Relaxed structures from a DFT study of CH3CH2O adsorbed on W(110)

They can include metastable forms and reference structures, such as a clean host or a free molecule. Learned potentials proposed many of the starting structures, and made any amorphous part.

A slab (C2H5OW64), relaxed in rev-vdW-DF2 with the first 32 atoms held:
72
Lattice="10.9878 0 0 -3.6626 10.3594 0 0 0 25" pbc="T T F"
W 0 0 6
W 2.747 0 6
W 5.494 0 6
W 8.241 0 6
W -0.916 2.59 6
W 1.831 2.59 6
W 4.578 2.59 6
W 7.325 2.59 6
W -1.831 5.18 6
W 0.916 5.18 6
W 3.663 5.18 6
W 6.41 5.18 6
W -2.747 7.769 6
W 0 7.769 6
W 2.747 7.769 6
W 5.494 7.769 6
W 0.916 1.295 8.243
W 3.663 1.295 8.243
W 6.41 1.295 8.243
W 9.156 1.295 8.243
W 0 3.885 8.243
W 2.747 3.885 8.243
W 5.494 3.885 8.243
W 8.241 3.885 8.243
W -0.916 6.475 8.243
W 1.831 6.475 8.243
W 4.578 6.475 8.243
W 7.325 6.475 8.243
W -1.831 9.064 8.243
W 0.916 9.064 8.243
W 3.663 9.064 8.243
W 6.41 9.064 8.243
W 5.495 -0.001 10.486
W 8.244 -0.001 10.49
W -0.91 2.588 10.497
W 1.832 2.589 10.506
W 4.579 2.594 10.49
W 7.327 2.592 10.485
W 0.92 5.175 10.498
W 3.674 5.18 10.48
W 6.411 5.179 10.488
W 9.155 5.181 10.481
W -2.745 7.768 10.488
W -0.001 7.767 10.486
W 2.748 7.767 10.489
W 5.495 7.769 10.492
W -3.658 10.349 10.48
W -0.919 10.357 10.491
W 9.152 1.288 12.645
W 1.836 6.481 12.65
W 3.732 1.246 12.655
W 0.945 1.274 12.698
W 6.421 1.294 12.661
W -0.063 3.928 12.674
W 2.773 3.866 12.694
W 5.474 3.873 12.66
W 8.248 3.877 12.655
W -0.905 6.469 12.657
W 4.577 6.461 12.654
W 7.329 6.472 12.652
W -1.827 9.087 12.66
W 0.922 9.053 12.66
W 3.674 9.056 12.658
W 6.422 9.07 12.653
O 1.246 3.018 14.074
C 1.292 3.074 15.544
H 2.232 2.575 15.829
H -0.846 2.905 15.847
H 1.354 4.142 15.802
H 0.027 1.345 15.859
C 0.084 2.405 16.153
H 0.163 2.456 17.25

A slab (C2H5OW64), relaxed in rev-vdW-DF2 with the first 32 atoms held:
72
Lattice="10.9878 0 0 -3.6626 10.3594 0 0 0 25" pbc="T T F"
W 0 0 6
W 2.747 0 6
W 5.494 0 6
W 8.241 0 6
W -0.916 2.59 6
W 1.831 2.59 6
W 4.578 2.59 6
W 7.325 2.59 6
W -1.831 5.18 6
W 0.916 5.18 6
W 3.663 5.18 6
W 6.41 5.18 6
W -2.747 7.769 6
W 0 7.769 6
W 2.747 7.769 6
W 5.494 7.769 6
W 0.916 1.295 8.243
W 3.663 1.295 8.243
W 6.41 1.295 8.243
W 9.156 1.295 8.243
W 0 3.885 8.243
W 2.747 3.885 8.243
W 5.494 3.885 8.243
W 8.241 3.885 8.243
W -0.916 6.475 8.243
W 1.831 6.475 8.243
W 4.578 6.475 8.243
W 7.325 6.475 8.243
W -1.831 9.064 8.243
W 0.916 9.064 8.243
W 3.663 9.064 8.243
W 6.41 9.064 8.243
W -0.001 0.001 10.486
W 2.75 0.002 10.491
W 5.491 0.011 10.48
W 8.239 0.001 10.489
W -0.917 2.592 10.489
W 1.832 2.593 10.485
W 4.577 2.591 10.489
W 7.325 2.59 10.492
W 0.911 5.184 10.497
W 3.665 5.178 10.481
W 6.408 5.181 10.489
W 9.145 5.179 10.48
W 0 7.77 10.504
W 2.741 7.772 10.497
W 5.491 7.768 10.485
W 8.24 7.766 10.491
W -0.005 3.878 12.65
W 3.667 9.071 12.65
W 0.911 1.307 12.66
W 3.659 1.273 12.659
W 6.397 1.289 12.654
W 9.145 1.303 12.658
W 2.736 3.89 12.656
W 5.489 3.888 12.652
W 8.242 3.898 12.654
W 1.891 6.433 12.669
W -0.943 6.491 12.696
W 4.569 6.483 12.656
W 7.345 6.485 12.659
W -1.9 9.113 12.654
W 0.891 9.085 12.695
W 6.396 9.065 12.66
O 0.596 7.348 14.075
C 0.681 7.292 15.541
H 0.649 6.223 15.805
H 1.669 7.703 15.803
H -1.427 7.656 15.871
H -0.413 9.131 15.866
C -0.451 8.072 16.165
H -0.367 8.018 17.261

A slab (C2H5OW64), relaxed in rev-vdW-DF2 with the first 32 atoms held:
72
Lattice="10.9878 0 0 -3.6626 10.3594 0 0 0 25" pbc="T T F"
W 0 0 6
W 2.747 0 6
W 5.494 0 6
W 8.241 0 6
W -0.916 2.59 6
W 1.831 2.59 6
W 4.578 2.59 6
W 7.325 2.59 6
W -1.831 5.18 6
W 0.916 5.18 6
W 3.663 5.18 6
W 6.41 5.18 6
W -2.747 7.769 6
W 0 7.769 6
W 2.747 7.769 6
W 5.494 7.769 6
W 0.916 1.295 8.243
W 3.663 1.295 8.243
W 6.41 1.295 8.243
W 9.156 1.295 8.243
W 0 3.885 8.243
W 2.747 3.885 8.243
W 5.494 3.885 8.243
W 8.241 3.885 8.243
W -0.916 6.475 8.243
W 1.831 6.475 8.243
W 4.578 6.475 8.243
W 7.325 6.475 8.243
W -1.831 9.064 8.243
W 0.916 9.064 8.243
W 3.663 9.064 8.243
W 6.41 9.064 8.243
W 0.001 0.003 10.486
W 2.746 0.001 10.489
W 5.494 0 10.492
W 8.239 0.002 10.489
W 1.834 2.588 10.481
W 4.577 2.591 10.489
W 7.314 2.589 10.48
W 10.068 2.594 10.497
W -1.832 5.18 10.504
W 0.91 5.183 10.497
W 3.66 5.178 10.485
W 6.409 5.176 10.491
W -2.744 7.771 10.491
W -0.003 7.781 10.48
W 2.745 7.77 10.489
W 5.493 7.77 10.486
W 9.152 1.288 12.65
W 1.836 6.481 12.65
W 0.905 1.301 12.657
W 3.658 1.298 12.653
W 6.411 1.308 12.654
W 0.059 3.842 12.669
W 2.738 3.893 12.656
W 5.514 3.895 12.659
W 8.214 3.901 12.696
W -0.94 6.495 12.695
W 4.565 6.476 12.66
W 7.256 6.523 12.655
W -1.834 9.043 12.659
W 0.903 9.059 12.655
W 3.651 9.072 12.658
W 6.404 9.076 12.66
O -1.234 4.759 14.075
C -1.151 4.7 15.541
H -1.231 3.635 15.806
H -0.146 5.066 15.803
H 7.747 5.165 15.871
H -2.156 6.589 15.868
C 8.742 5.533 16.166
H 8.822 5.474 17.261

A slab (C2H5OW64), relaxed in rev-vdW-DF2 with the first 32 atoms held:
72
Lattice="10.9878 0 0 -3.6626 10.3594 0 0 0 25" pbc="T T F"
W 0 0 6
W 2.747 0 6
W 5.494 0 6
W 8.241 0 6
W -0.916 2.59 6
W 1.831 2.59 6
W 4.578 2.59 6
W 7.325 2.59 6
W -1.831 5.18 6
W 0.916 5.18 6
W 3.663 5.18 6
W 6.41 5.18 6
W -2.747 7.769 6
W 0 7.769 6
W 2.747 7.769 6
W 5.494 7.769 6
W 0.916 1.295 8.243
W 3.663 1.295 8.243
W 6.41 1.295 8.243
W 9.156 1.295 8.243
W 0 3.885 8.243
W 2.747 3.885 8.243
W 5.494 3.885 8.243
W 8.241 3.885 8.243
W -0.916 6.475 8.243
W 1.831 6.475 8.243
W 4.578 6.475 8.243
W 7.325 6.475 8.243
W -1.831 9.064 8.243
W 0.916 9.064 8.243
W 3.663 9.064 8.243
W 6.41 9.064 8.243
W 8.24 0 10.504
W 10.982 0.003 10.497
W -0.919 2.601 10.48
W 1.829 2.591 10.489
W 4.577 2.591 10.486
W 7.328 2.592 10.491
W -1.833 5.181 10.489
W 0.915 5.18 10.492
W 3.661 5.182 10.489
W 6.41 5.183 10.485
W -2.745 7.768 10.481
W -0.002 7.77 10.489
W 2.736 7.769 10.48
W 5.489 7.774 10.497
W -0.918 10.358 10.486
W 1.831 10.356 10.49
W 0.92 1.301 12.65
W 3.649 1.296 12.66
W 6.341 1.344 12.654
W 9.132 1.315 12.695
W -0.012 3.879 12.654
W 2.736 3.893 12.657
W 5.489 3.897 12.66
W 8.237 3.862 12.66
W -0.92 6.478 12.652
W 1.833 6.488 12.654
W 4.574 6.468 12.65
W 7.314 6.48 12.656
W 6.469 9.022 12.669
W -1.84 9.073 12.656
W 0.935 9.075 12.66
W 3.635 9.081 12.695
O 5.175 9.937 14.074
C 5.257 9.878 15.541
H 5.207 8.81 15.804
H 6.251 10.272 15.804
H 7.858 1.377 15.869
H 3.155 10.28 15.869
C 7.801 0.318 16.165
H 7.882 0.261 17.261

A slab (C2H5OW64), relaxed in rev-vdW-DF2 with the first 32 atoms held:
72
Lattice="10.9878 0 0 -3.6626 10.3594 0 0 0 25" pbc="T T F"
W 0 0 6
W 2.747 0 6
W 5.494 0 6
W 8.241 0 6
W -0.916 2.59 6
W 1.831 2.59 6
W 4.578 2.59 6
W 7.325 2.59 6
W -1.831 5.18 6
W 0.916 5.18 6
W 3.663 5.18 6
W 6.41 5.18 6
W -2.747 7.769 6
W 0 7.769 6
W 2.747 7.769 6
W 5.494 7.769 6
W 0.916 1.295 8.243
W 3.663 1.295 8.243
W 6.41 1.295 8.243
W 9.156 1.295 8.243
W 0 3.885 8.243
W 2.747 3.885 8.243
W 5.494 3.885 8.243
W 8.241 3.885 8.243
W -0.916 6.475 8.243
W 1.831 6.475 8.243
W 4.578 6.475 8.243
W 7.325 6.475 8.243
W -1.831 9.064 8.243
W 0.916 9.064 8.243
W 3.663 9.064 8.243
W 6.41 9.064 8.243
W 0.001 0 10.492
W 5.492 0.004 10.488
W 8.241 0 10.489
W 1.834 2.587 10.486
W 4.577 2.593 10.484
W 7.325 2.59 10.492
W 10.071 2.588 10.49
W 0.913 5.174 10.475
W 3.635 5.197 10.502
W 6.407 5.18 10.485
W 9.152 5.182 10.487
W 0.026 7.75 10.503
W -2.744 7.77 10.484
W 2.745 7.766 10.489
W 5.498 7.769 10.487
W -0.914 10.357 10.484
W -0.007 3.874 12.632
W 2.739 3.873 12.636
W -0.928 6.463 12.633
W 4.597 6.493 12.636
W 0.925 9.089 12.639
W 3.679 9.085 12.637
W 0.919 1.29 12.656
W 3.663 1.296 12.652
W 6.408 1.304 12.658
W 9.157 1.296 12.662
W 5.491 3.89 12.654
W 8.235 3.886 12.657
W 7.324 6.475 12.654
W -1.829 9.063 12.651
W 6.418 9.064 12.659
W 1.842 6.489 12.938
O 1.855 6.558 14.809
H 0.99 9.021 15.55
H 3.197 7.844 15.692
C 2.26 7.311 15.946
C 1.171 8.284 16.353
H 0.228 7.758 16.558
H 2.477 6.59 16.753
H 1.476 8.835 17.255
